Relaxed structures from a DFT study of gaseous ReS2; name: rhenium disulfide

They can include metastable forms and fragments. An ion may have rearranged or come apart. Learned potentials proposed many of the starting structures.

The neutral form of ReS2 (1 Re and 2 S atoms, quartet), relaxed in ωB97X-D3(BJ):
3
pbc="F F F"
Re -0.372 0.346 -0.322
S -0.866 -1.68 -0.245
S 1.238 1.334 0.566

The cation of ReS2 (1 Re and 2 S atoms, charge +1, triplet), relaxed in ωB97X-D3(BJ):
3
pbc="F F F"
Re -0.493 0.466 -0.379
S -0.723 -1.549 -0.169
S 1.215 1.082 0.549

The anion of ReS2 (1 Re and 2 S atoms, charge -1, triplet), relaxed in ωB97X-D3(BJ):
3
pbc="F F F"
Re -0.26 0.245 -0.231
S -1.007 -1.741 -0.319
S 1.267 1.497 0.55
